Relaxed structures from a DFT study of an adlayer of CN on Si-terminated MnP-type RhSi(011) (axes b < a < c)

They can include metastable forms and reference structures, such as a clean host or a free molecule. Learned potentials proposed many of the starting structures, and made any amorphous part.

A slab (C18N18Rh48Si48), relaxed in rev-vdW-DF2 with the first 48 atoms held:
132
Lattice="13.2151 0 0 -5.5688 11.9845 0 0 0 25" pbc="T T F"
Si 12.645 1.027 6
Si 5.431 1.414 6
Si 7.949 4.023 6
Si 0.735 4.41 6
Si 3.253 7.019 6
Si 9.255 7.406 6
Si -1.443 10.016 6
Si 4.559 10.403 6
Rh 10.353 0.718 6.726
Rh 1.421 2.201 6.726
Rh 5.657 3.714 6.726
Rh 9.94 5.197 6.726
Rh 0.961 6.71 6.726
Rh 5.244 8.194 6.726
Rh -3.735 9.707 6.726
Rh 0.548 11.19 6.726
Rh 3.475 0.243 6.992
Rh 7.711 1.756 6.992
Rh -1.221 3.239 6.992
Rh 3.015 4.752 6.992
Rh 7.298 6.235 6.992
Rh -1.681 7.748 6.992
Rh 2.602 9.231 6.992
Rh 6.838 10.744 6.992
Si 3.701 2.543 7.718
Si 9.702 2.93 7.718
Si -0.995 5.539 7.718
Si 5.006 5.926 7.718
Si 7.524 8.535 7.718
Si 0.31 8.922 7.718
Si 2.828 11.531 7.718
Si -4.386 11.918 7.718
Si 0.161 2.173 8.795
Si 6.162 2.559 8.795
Si 8.68 5.169 8.795
Si 1.466 5.556 8.795
Si 3.984 8.165 8.795
Si -3.23 8.552 8.795
Si -0.712 11.161 8.795
Si 5.289 11.548 8.795
Rh 6.848 0.35 9.521
Rh 11.084 1.863 9.521
Rh 2.152 3.346 9.521
Rh 6.388 4.859 9.521
Rh -2.544 6.343 9.521
Rh 1.692 7.856 9.521
Rh 5.975 9.339 9.521
Rh -3.004 10.852 9.521
Rh 8.059 7.383 9.7
Rh 7.571 11.895 9.736
Rh 4.233 1.421 9.783
Rh -0.488 4.384 9.753
Rh 3.754 5.92 9.81
Rh -0.953 8.884 9.834
Rh 3.348 10.385 9.75
Rh 8.44 2.921 9.858
Si 5.785 7.095 10.413
Si 9.12 0.703 10.527
Si 1.913 1.082 10.455
Si 4.444 3.734 10.524
Si 10.452 4.105 10.544
Si 8.215 9.688 10.518
Si 1.056 10.059 10.481
Si -0.272 6.669 10.598
Si 11.625 0.755 11.517
Si -2.486 9.679 11.549
Si 5.612 0.398 11.562
Si 0.845 3.479 11.577
Si 6.935 3.821 11.65
Si 9.398 6.392 11.604
Si 2.238 6.722 11.564
Si 4.751 9.425 11.589
Rh 3.336 0.098 12.14
Rh 7.085 6.161 12.116
Rh -1.379 3.015 12.161
Rh 2.431 9.086 12.173
Rh 6.716 10.574 12.187
Rh 2.834 4.436 12.264
Rh 7.532 1.476 12.451
Rh 5.003 2.612 12.529
Rh 4.483 7.236 12.455
Rh -1.886 7.42 12.515
Rh 0.689 1.067 12.58
Rh 8.829 8.858 12.562
Rh -0.213 10.072 12.605
Rh 4.133 11.716 12.595
Rh 9.218 4.05 12.698
Rh 0.387 5.843 12.672
Si 2.669 2.206 13.204
Si 1.885 11.156 13.332
C 6.38 7.093 13.707
Si 0.554 8.01 13.726
Si -4.39 10.947 13.738
Si 9.756 1.905 13.814
C -0.606 1.562 13.939
Si -2.359 5.44 13.851
C -1.524 10.714 13.933
C 6.627 1.565 14.121
C 2.356 5.057 14.068
C -2.907 8.061 14.079
C 7.947 4.275 14.151
N 2.371 8.245 14.203
N 11.525 1.933 14.292
C 3.552 7.876 14.266
N 4.929 10.742 14.26
N -2.604 11.136 14.268
N -0.85 4.774 14.538
N 6.454 7.557 14.831
Si 5.389 3.462 14.896
N 7.054 4.194 14.926
N -3.551 8.456 14.991
C 5.081 9.829 14.973
N 2.69 2.094 15.089
N 6.166 1.804 15.207
N 2.168 5.384 15.183
C 1.877 10.945 15.169
C 3.697 2.617 15.421
C -0.222 4.192 15.377
C 8.071 10.962 15.428
C 10.036 5.647 15.503
C -0.036 7.957 15.475
C 9.22 1.803 15.583
Si 4.954 8.014 15.651
C 4.887 5.039 15.834
N 4.772 6.167 16.081
N 1.944 10.651 16.296
N 7.472 10.965 16.428
N 9.483 5.603 16.527
N -0.483 7.849 16.546
N 8.908 1.784 16.705
C 4.778 8.498 17.398
N 4.638 8.806 18.511

A slab (C18N18Rh48Si48), relaxed in rev-vdW-DF2 with the first 48 atoms held:
132
Lattice="13.2151 0 0 -5.5688 11.9845 0 0 0 25" pbc="T T F"
Si 12.645 1.027 6
Si 5.431 1.414 6
Si 7.949 4.023 6
Si 0.735 4.41 6
Si 3.253 7.019 6
Si 9.255 7.406 6
Si -1.443 10.016 6
Si 4.559 10.403 6
Rh 10.353 0.718 6.726
Rh 1.421 2.201 6.726
Rh 5.657 3.714 6.726
Rh 9.94 5.197 6.726
Rh 0.961 6.71 6.726
Rh 5.244 8.194 6.726
Rh -3.735 9.707 6.726
Rh 0.548 11.19 6.726
Rh 3.475 0.243 6.992
Rh 7.711 1.756 6.992
Rh -1.221 3.239 6.992
Rh 3.015 4.752 6.992
Rh 7.298 6.235 6.992
Rh -1.681 7.748 6.992
Rh 2.602 9.231 6.992
Rh 6.838 10.744 6.992
Si 3.701 2.543 7.718
Si 9.702 2.93 7.718
Si -0.995 5.539 7.718
Si 5.006 5.926 7.718
Si 7.524 8.535 7.718
Si 0.31 8.922 7.718
Si 2.828 11.531 7.718
Si -4.386 11.918 7.718
Si 0.161 2.173 8.795
Si 6.162 2.559 8.795
Si 8.68 5.169 8.795
Si 1.466 5.556 8.795
Si 3.984 8.165 8.795
Si -3.23 8.552 8.795
Si -0.712 11.161 8.795
Si 5.289 11.548 8.795
Rh 6.848 0.35 9.521
Rh 11.084 1.863 9.521
Rh 2.152 3.346 9.521
Rh 6.388 4.859 9.521
Rh -2.544 6.343 9.521
Rh 1.692 7.856 9.521
Rh 5.975 9.339 9.521
Rh -3.004 10.852 9.521
Rh 4.217 1.382 9.761
Rh 8.438 2.919 9.777
Rh -0.476 4.381 9.782
Rh 3.741 5.912 9.782
Rh 8.04 7.375 9.761
Rh -0.955 8.911 9.777
Rh 3.348 10.374 9.782
Rh 7.564 11.905 9.783
Si 9.128 0.705 10.47
Si 1.932 1.084 10.469
Si 4.417 3.702 10.471
Si 10.452 4.071 10.487
Si -0.264 6.697 10.47
Si 5.755 7.076 10.47
Si 8.24 9.695 10.47
Si 1.06 10.063 10.487
Si 5.629 0.365 11.573
Si 11.617 0.771 11.636
Si 0.899 3.266 11.608
Si 6.898 3.776 11.601
Si 9.452 6.358 11.573
Si 2.225 6.763 11.636
Si 4.723 9.258 11.608
Si -2.494 9.767 11.601
Rh 3.339 0.043 12.289
Rh 7.595 1.571 12.262
Rh -1.389 3.046 12.329
Rh 2.838 4.465 12.31
Rh 7.163 6.036 12.289
Rh -1.796 7.564 12.263
Rh 2.436 9.038 12.327
Rh 6.662 10.459 12.31
Rh 4.946 2.574 12.441
Rh 8.769 8.566 12.44
Rh 0.659 0.987 12.507
Rh 9.212 4.123 12.473
Rh 0.256 5.564 12.45
Rh 4.483 6.979 12.507
Rh -0.18 10.115 12.472
Rh 4.079 11.557 12.45
Si 9.806 1.916 13.348
Si 0.417 7.908 13.347
Si 2.696 2.193 13.354
Si -1.964 5.264 13.41
Si 6.518 8.186 13.353
Si 1.859 11.254 13.408
Si 5.082 4.855 13.495
Si -4.31 10.848 13.493
C 6.51 1.768 13.907
C 1.804 4.811 13.948
C -2.882 7.763 13.907
C 5.632 10.81 13.95
C 7.893 5.271 13.96
C -1.502 11.258 13.959
C -1.014 3.073 14.249
C 2.824 9.066 14.245
C 0.197 0.63 14.444
C 4.015 6.612 14.443
N 5.592 1.796 14.66
N 9.415 7.792 14.659
N 8.443 4.601 14.769
N 1.002 5.137 14.76
N -0.956 10.584 14.768
N 4.833 11.141 14.761
C 9.702 1.878 15.162
C 2.659 2.25 15.173
C 5.509 4.459 15.228
C -2.104 5.518 15.213
C 0.325 7.869 15.161
C 6.479 8.24 15.173
C -3.89 10.452 15.229
C 1.715 11.501 15.212
N -0.766 3.14 15.392
N 3.082 9.133 15.386
N -0.193 0.478 15.539
N 3.621 6.458 15.536
N 9.491 1.91 16.309
N 2.67 2.265 16.339
N 5.76 4.228 16.343
N 0.13 7.899 16.311
N 6.488 8.25 16.339
N -3.643 10.22 16.344
N -2.18 5.75 16.354
N 1.632 11.723 16.355

A slab (C20N20Rh48Si48), relaxed in rev-vdW-DF2 with the first 48 atoms held:
136
Lattice="13.2151 0 0 -5.5688 11.9845 0 0 0 25" pbc="T T F"
Si 12.645 1.027 6
Si 5.431 1.414 6
Si 7.949 4.023 6
Si 0.735 4.41 6
Si 3.253 7.019 6
Si 9.255 7.406 6
Si -1.443 10.016 6
Si 4.559 10.403 6
Rh 10.353 0.718 6.726
Rh 1.421 2.201 6.726
Rh 5.657 3.714 6.726
Rh 9.94 5.197 6.726
Rh 0.961 6.71 6.726
Rh 5.244 8.194 6.726
Rh -3.735 9.707 6.726
Rh 0.548 11.19 6.726
Rh 3.475 0.243 6.992
Rh 7.711 1.756 6.992
Rh -1.221 3.239 6.992
Rh 3.015 4.752 6.992
Rh 7.298 6.235 6.992
Rh -1.681 7.748 6.992
Rh 2.602 9.231 6.992
Rh 6.838 10.744 6.992
Si 3.701 2.543 7.718
Si 9.702 2.93 7.718
Si -0.995 5.539 7.718
Si 5.006 5.926 7.718
Si 7.524 8.535 7.718
Si 0.31 8.922 7.718
Si 2.828 11.531 7.718
Si -4.386 11.918 7.718
Si 0.161 2.173 8.795
Si 6.162 2.559 8.795
Si 8.68 5.169 8.795
Si 1.466 5.556 8.795
Si 3.984 8.165 8.795
Si -3.23 8.552 8.795
Si -0.712 11.161 8.795
Si 5.289 11.548 8.795
Rh 6.848 0.35 9.521
Rh 11.084 1.863 9.521
Rh 2.152 3.346 9.521
Rh 6.388 4.859 9.521
Rh -2.544 6.343 9.521
Rh 1.692 7.856 9.521
Rh 5.975 9.339 9.521
Rh -3.004 10.852 9.521
Rh 4.211 1.387 9.727
Rh 3.366 10.391 9.724
Rh 7.57 11.905 9.737
Rh 8.449 2.915 9.809
Rh -0.492 4.375 9.754
Rh 3.752 5.89 9.811
Rh 8.041 7.392 9.753
Rh -0.956 8.878 9.813
Si 1.087 10.078 10.411
Si 1.93 1.082 10.527
Si 5.752 7.1 10.512
Si 9.13 0.694 10.571
Si 4.411 3.662 10.606
Si 10.456 4.077 10.554
Si -0.304 6.669 10.567
Si 8.248 9.694 10.561
Si 11.548 0.788 11.519
Si 6.878 3.766 11.545
Si 2.218 6.751 11.544
Si -2.468 9.748 11.548
Si 5.617 0.488 11.56
Si 0.895 3.448 11.562
Si 9.46 6.425 11.57
Si 4.793 9.437 11.632
Rh 3.404 0.038 12.118
Rh 2.487 9.137 12.112
Rh -1.332 3.009 12.173
Rh 7.205 6.249 12.237
Rh 6.706 10.684 12.197
Rh 7.541 1.548 12.353
Rh 2.799 4.508 12.436
Rh 4.368 7.061 12.534
Rh -0.159 9.974 12.478
Rh -1.927 7.495 12.555
Rh 0.844 1.123 12.691
Rh 5.001 2.839 12.75
Rh 9.215 4.063 12.668
Rh 0.316 5.914 12.651
Rh 8.793 8.946 12.743
Rh 4.058 11.666 12.773
Si 1.759 11.276 13.305
C 7.081 7.84 13.627
Si 2.411 2.52 13.769
C 7.785 4.672 13.847
Si 4.934 5.025 13.824
Si 0.365 7.991 13.848
C -0.583 1.65 13.923
Si 9.743 1.933 13.863
Si 10.643 5.521 13.942
C 3.196 7.776 13.9
C -1.244 10.604 13.893
Si -4.003 11.134 13.963
C 6.837 2.113 14.126
C 1.907 5.189 14.065
C -2.858 8.178 14.131
C 6.716 10.682 14.052
N 6.715 5.131 14.158
N 2.127 8.238 14.227
N 11.541 2.025 14.253
N -2.234 11.153 14.27
C 4.097 10.6 14.431
C 3.993 1.836 14.554
N 6.487 7.967 14.682
N -1.275 4.839 14.878
N -3.486 8.694 15
N 1.501 5.656 15.071
C 1.437 11.202 15.118
N 6.755 2.484 15.239
N 4.312 9.779 15.277
N 6.722 10.585 15.254
C 1.658 2.779 15.433
C 9.542 5.909 15.396
N 4.396 1.298 15.519
C 4.469 5.181 15.603
C -0.277 8.053 15.571
C 9.35 1.777 15.66
Si 5.878 9.164 15.778
C -4.247 11.427 15.78
C -0.892 4.59 15.988
N 8.823 6.013 16.307
N 1.249 11.022 16.255
N 1.183 2.744 16.497
N -0.76 8.061 16.631
N 4.272 5.408 16.729
N 9.349 1.518 16.797
N -4.219 11.646 16.925
C 5.975 8.674 17.498
N 6.044 8.372 18.619

A slab (C20N20Rh48Si48), relaxed in rev-vdW-DF2 with the first 48 atoms held:
136
Lattice="13.2151 0 0 -5.5688 11.9845 0 0 0 25" pbc="T T F"
Si 12.645 1.027 6
Si 5.431 1.414 6
Si 7.949 4.023 6
Si 0.735 4.41 6
Si 3.253 7.019 6
Si 9.255 7.406 6
Si -1.443 10.016 6
Si 4.559 10.403 6
Rh 10.353 0.718 6.726
Rh 1.421 2.201 6.726
Rh 5.657 3.714 6.726
Rh 9.94 5.197 6.726
Rh 0.961 6.71 6.726
Rh 5.244 8.194 6.726
Rh -3.735 9.707 6.726
Rh 0.548 11.19 6.726
Rh 3.475 0.243 6.992
Rh 7.711 1.756 6.992
Rh -1.221 3.239 6.992
Rh 3.015 4.752 6.992
Rh 7.298 6.235 6.992
Rh -1.681 7.748 6.992
Rh 2.602 9.231 6.992
Rh 6.838 10.744 6.992
Si 3.701 2.543 7.718
Si 9.702 2.93 7.718
Si -0.995 5.539 7.718
Si 5.006 5.926 7.718
Si 7.524 8.535 7.718
Si 0.31 8.922 7.718
Si 2.828 11.531 7.718
Si -4.386 11.918 7.718
Si 0.161 2.173 8.795
Si 6.162 2.559 8.795
Si 8.68 5.169 8.795
Si 1.466 5.556 8.795
Si 3.984 8.165 8.795
Si -3.23 8.552 8.795
Si -0.712 11.161 8.795
Si 5.289 11.548 8.795
Rh 6.848 0.35 9.521
Rh 11.084 1.863 9.521
Rh 2.152 3.346 9.521
Rh 6.388 4.859 9.521
Rh -2.544 6.343 9.521
Rh 1.692 7.856 9.521
Rh 5.975 9.339 9.521
Rh -3.004 10.852 9.521
Rh 4.219 1.401 9.739
Rh -0.477 4.397 9.739
Rh 8.042 7.393 9.739
Rh 3.346 10.389 9.739
Rh 8.445 2.902 9.818
Rh 3.749 5.897 9.818
Rh -0.947 8.894 9.818
Rh 7.572 11.889 9.818
Si 1.94 1.09 10.502
Si 10.459 4.086 10.502
Si 5.763 7.082 10.502
Si 1.067 10.079 10.502
Si 9.117 0.691 10.612
Si 4.421 3.686 10.612
Si -0.275 6.683 10.612
Si 8.244 9.679 10.612
Si 11.575 0.746 11.537
Si 6.879 3.743 11.537
Si 2.183 6.739 11.537
Si -2.513 9.736 11.537
Si 5.619 0.48 11.555
Si 0.923 3.476 11.554
Si 9.443 6.472 11.555
Si 4.746 9.467 11.554
Rh 3.387 0.044 12.12
Rh -1.309 3.039 12.118
Rh 7.21 6.037 12.12
Rh 2.514 9.032 12.118
Rh 7.519 1.537 12.439
Rh 2.822 4.532 12.439
Rh -1.873 7.529 12.44
Rh 6.645 10.524 12.439
Rh 0.749 1.084 12.623
Rh 9.269 4.082 12.624
Rh 4.572 7.076 12.623
Rh -0.123 10.075 12.624
Rh 5.009 2.843 12.77
Rh 0.313 5.84 12.769
Rh 8.833 8.836 12.77
Rh 4.136 11.831 12.769
Si 2.315 2.527 13.733
Si -2.382 5.527 13.736
Si 6.138 8.52 13.733
Si 1.441 11.519 13.735
C -0.619 1.704 13.854
Si 9.755 2.054 13.909
C 7.902 4.702 13.856
Si 5.059 5.049 13.91
C 3.205 7.697 13.854
Si 0.363 8.046 13.909
C -1.49 10.695 13.856
Si -4.332 11.041 13.91
C 6.729 2.24 14.145
C 2.035 5.232 14.145
C -2.662 8.232 14.146
C 5.857 11.226 14.145
N 11.546 2.176 14.2
N 6.851 5.172 14.203
N 2.155 8.167 14.201
N -2.541 11.165 14.203
C 4.032 1.875 14.368
C -0.665 4.871 14.365
C 7.855 7.867 14.367
C 3.158 10.863 14.365
N 6.667 2.594 15.269
N 1.967 5.587 15.269
N -2.725 8.586 15.27
N 5.789 11.581 15.268
C 1.537 2.679 15.398
C 10.056 5.679 15.402
C 5.36 8.672 15.399
C 0.664 11.672 15.402
N 3.946 1.432 15.461
N -0.754 4.423 15.457
N 7.768 7.423 15.46
N 3.068 10.416 15.457
C 9.321 1.981 15.688
C 4.624 4.976 15.69
C -0.071 7.974 15.689
C -4.768 10.968 15.69
N 1.046 2.527 16.446
N 9.566 5.528 16.45
N 4.869 8.52 16.446
N 0.173 11.522 16.449
N 9.188 1.871 16.841
N 4.491 4.863 16.842
N -0.203 7.864 16.842
N -4.902 10.855 16.842

A slab (C20N20Rh48Si48), relaxed in rev-vdW-DF2 with the first 48 atoms held:
136
Lattice="13.2151 0 0 -5.5688 11.9845 0 0 0 25" pbc="T T F"
Si 12.645 1.027 6
Si 5.431 1.414 6
Si 7.949 4.023 6
Si 0.735 4.41 6
Si 3.253 7.019 6
Si 9.255 7.406 6
Si -1.443 10.016 6
Si 4.559 10.403 6
Rh 10.353 0.718 6.726
Rh 1.421 2.201 6.726
Rh 5.657 3.714 6.726
Rh 9.94 5.197 6.726
Rh 0.961 6.71 6.726
Rh 5.244 8.194 6.726
Rh -3.735 9.707 6.726
Rh 0.548 11.19 6.726
Rh 3.475 0.243 6.992
Rh 7.711 1.756 6.992
Rh -1.221 3.239 6.992
Rh 3.015 4.752 6.992
Rh 7.298 6.235 6.992
Rh -1.681 7.748 6.992
Rh 2.602 9.231 6.992
Rh 6.838 10.744 6.992
Si 3.701 2.543 7.718
Si 9.702 2.93 7.718
Si -0.995 5.539 7.718
Si 5.006 5.926 7.718
Si 7.524 8.535 7.718
Si 0.31 8.922 7.718
Si 2.828 11.531 7.718
Si -4.386 11.918 7.718
Si 0.161 2.173 8.795
Si 6.162 2.559 8.795
Si 8.68 5.169 8.795
Si 1.466 5.556 8.795
Si 3.984 8.165 8.795
Si -3.23 8.552 8.795
Si -0.712 11.161 8.795
Si 5.289 11.548 8.795
Rh 6.848 0.35 9.521
Rh 11.084 1.863 9.521
Rh 2.152 3.346 9.521
Rh 6.388 4.859 9.521
Rh -2.544 6.343 9.521
Rh 1.692 7.856 9.521
Rh 5.975 9.339 9.521
Rh -3.004 10.852 9.521
Rh 4.217 1.401 9.725
Rh -0.479 4.39 9.73
Rh 8.035 7.384 9.733
Rh 3.353 10.391 9.741
Rh 8.442 2.891 9.821
Rh 3.755 5.906 9.83
Rh -0.942 8.887 9.825
Rh 7.566 11.888 9.842
Si 1.938 1.097 10.496
Si 10.463 4.072 10.488
Si 5.742 7.113 10.511
Si 1.076 10.082 10.489
Si 9.119 0.684 10.628
Si 4.389 3.677 10.613
Si -0.272 6.671 10.603
Si 8.23 9.685 10.622
Si 6.808 3.622 11.489
Si 9.509 6.403 11.529
Si 2.204 6.785 11.548
Si -2.433 9.786 11.529
Si 5.615 0.495 11.554
Si 11.57 0.74 11.553
Si 0.916 3.513 11.557
Si 4.771 9.515 11.584
Rh 3.396 0.09 12.119
Rh -1.316 3.03 12.095
Rh 7.236 6.009 12.056
Rh 2.514 9.084 12.139
Rh 7.509 1.526 12.439
Rh 2.838 4.576 12.435
Rh -1.89 7.508 12.479
Rh 0.773 1.126 12.63
Rh 9.26 4.053 12.611
Rh -0.136 10.071 12.601
Rh 6.627 10.568 12.57
Rh 0.348 5.924 12.727
Rh 4.584 7.146 12.712
Rh 4.942 2.793 12.785
Rh 8.942 9.073 12.778
Rh 4.124 11.86 12.821
C 7.74 7.395 13.297
Si 2.396 2.531 13.694
Si 1.525 11.467 13.679
C -0.582 1.783 13.849
C 7.825 4.585 13.797
Si -2.526 5.528 13.844
Si 9.8 2.08 13.931
Si 4.991 5.029 13.918
C 3.195 7.747 13.891
Si 0.358 8.062 13.897
C -1.441 10.739 13.877
Si -4.259 11.189 13.995
C 2.018 5.234 14.125
C -2.675 8.226 14.129
Si 5.875 8.731 14.059
C 6.775 2.15 14.19
N 11.594 2.264 14.219
N 6.781 5.034 14.185
N 7.487 7.998 14.327
N 2.144 8.201 14.25
N -2.458 11.245 14.258
C 5.885 11.295 14.268
C 4.084 1.922 14.491
C 3.215 10.874 14.471
N -1.037 4.991 14.594
N -3.075 8.708 15.131
N 1.76 5.617 15.21
N 6.73 2.485 15.318
C 1.544 2.731 15.322
N 9.745 5.836 15.274
C 0.733 11.583 15.347
N 5.826 11.685 15.381
N 3.249 10.377 15.54
N 3.978 1.482 15.582
C 9.402 2.119 15.724
C -0.684 4.813 15.738
C 4.554 4.978 15.698
C -0.171 8.048 15.654
C 5.326 8.693 15.8
C -4.691 11.174 15.775
N 0.952 2.624 16.322
C 9.121 5.92 16.284
N 0.227 11.422 16.385
N 4.364 4.907 16.845
N -0.484 7.981 16.774
N 9.358 2.178 16.887
N 5.125 8.386 16.907
N -4.82 11.122 16.933

A slab (C20N20Rh48Si48), relaxed in rev-vdW-DF2 with the first 48 atoms held:
136
Lattice="13.2151 0 0 -5.5688 11.9845 0 0 0 25" pbc="T T F"
Si 12.645 1.027 6
Si 5.431 1.414 6
Si 7.949 4.023 6
Si 0.735 4.41 6
Si 3.253 7.019 6
Si 9.255 7.406 6
Si -1.443 10.016 6
Si 4.559 10.403 6
Rh 10.353 0.718 6.726
Rh 1.421 2.201 6.726
Rh 5.657 3.714 6.726
Rh 9.94 5.197 6.726
Rh 0.961 6.71 6.726
Rh 5.244 8.194 6.726
Rh -3.735 9.707 6.726
Rh 0.548 11.19 6.726
Rh 3.475 0.243 6.992
Rh 7.711 1.756 6.992
Rh -1.221 3.239 6.992
Rh 3.015 4.752 6.992
Rh 7.298 6.235 6.992
Rh -1.681 7.748 6.992
Rh 2.602 9.231 6.992
Rh 6.838 10.744 6.992
Si 3.701 2.543 7.718
Si 9.702 2.93 7.718
Si -0.995 5.539 7.718
Si 5.006 5.926 7.718
Si 7.524 8.535 7.718
Si 0.31 8.922 7.718
Si 2.828 11.531 7.718
Si -4.386 11.918 7.718
Si 0.161 2.173 8.795
Si 6.162 2.559 8.795
Si 8.68 5.169 8.795
Si 1.466 5.556 8.795
Si 3.984 8.165 8.795
Si -3.23 8.552 8.795
Si -0.712 11.161 8.795
Si 5.289 11.548 8.795
Rh 6.848 0.35 9.521
Rh 11.084 1.863 9.521
Rh 2.152 3.346 9.521
Rh 6.388 4.859 9.521
Rh -2.544 6.343 9.521
Rh 1.692 7.856 9.521
Rh 5.975 9.339 9.521
Rh -3.004 10.852 9.521
Rh 4.219 1.4 9.735
Rh -0.481 4.391 9.73
Rh 8.042 7.393 9.74
Rh 3.347 10.39 9.738
Rh 8.444 2.902 9.818
Rh 3.75 5.899 9.82
Rh -0.948 8.891 9.827
Rh 7.573 11.889 9.819
Si 1.94 1.092 10.496
Si 10.455 4.091 10.502
Si 5.764 7.084 10.502
Si 1.068 10.081 10.502
Si 9.117 0.693 10.617
Si 4.426 3.682 10.608
Si -0.277 6.677 10.614
Si 8.245 9.679 10.613
Si 11.58 0.746 11.537
Si 0.911 3.494 11.55
Si 6.874 3.742 11.535
Si 2.197 6.759 11.539
Si -2.508 9.731 11.542
Si 5.619 0.488 11.554
Si 9.443 6.473 11.556
Si 4.75 9.478 11.555
Rh 3.385 0.05 12.116
Rh -1.314 3.031 12.098
Rh 7.211 6.034 12.12
Rh 2.519 9.047 12.126
Rh 7.516 1.542 12.438
Rh 2.827 4.536 12.426
Rh 6.649 10.532 12.447
Rh -1.884 7.5 12.475
Rh 0.743 1.082 12.611
Rh 9.282 4.093 12.638
Rh 4.575 7.081 12.625
Rh -0.121 10.087 12.624
Rh 0.357 5.918 12.736
Rh 5.004 2.838 12.777
Rh 8.837 8.835 12.764
Rh 4.146 11.859 12.786
Si 2.341 2.51 13.693
Si 6.126 8.536 13.737
Si 1.446 11.528 13.737
C -0.599 1.75 13.848
C 7.891 4.7 13.844
Si -2.445 5.54 13.842
Si 9.794 2.079 13.916
Si 5.055 5.047 13.902
C 3.224 7.705 13.871
Si 0.391 8.081 13.907
C -1.494 10.697 13.855
Si -4.339 11.044 13.906
C 2.07 5.204 14.13
C 5.861 11.263 14.144
C 6.737 2.239 14.151
N 11.59 2.258 14.222
N 6.843 5.167 14.201
C -2.653 8.204 14.172
N 2.183 8.184 14.228
N -2.546 11.164 14.201
C 7.842 7.86 14.345
C 4.044 1.885 14.395
C 3.161 10.891 14.385
N -0.883 4.983 14.472
N 1.841 5.577 15.225
N 6.681 2.593 15.276
C 1.514 2.681 15.336
N -2.756 8.58 15.286
N 5.808 11.632 15.264
N 7.752 7.423 15.441
C 5.37 8.701 15.411
C 0.662 11.673 15.401
N 3.935 1.439 15.485
C 9.927 5.656 15.482
N 3.092 10.444 15.478
C -0.553 4.813 15.63
C 9.348 1.994 15.693
C 4.601 4.993 15.678
C -0.056 8.041 15.687
C -4.772 10.972 15.687
N 0.944 2.551 16.346
N 0.17 11.521 16.447
N 9.468 5.448 16.534
N 4.899 8.564 16.469
N 9.21 1.878 16.845
N 4.421 4.908 16.826
N -0.2 7.96 16.841
N -4.904 10.858 16.839
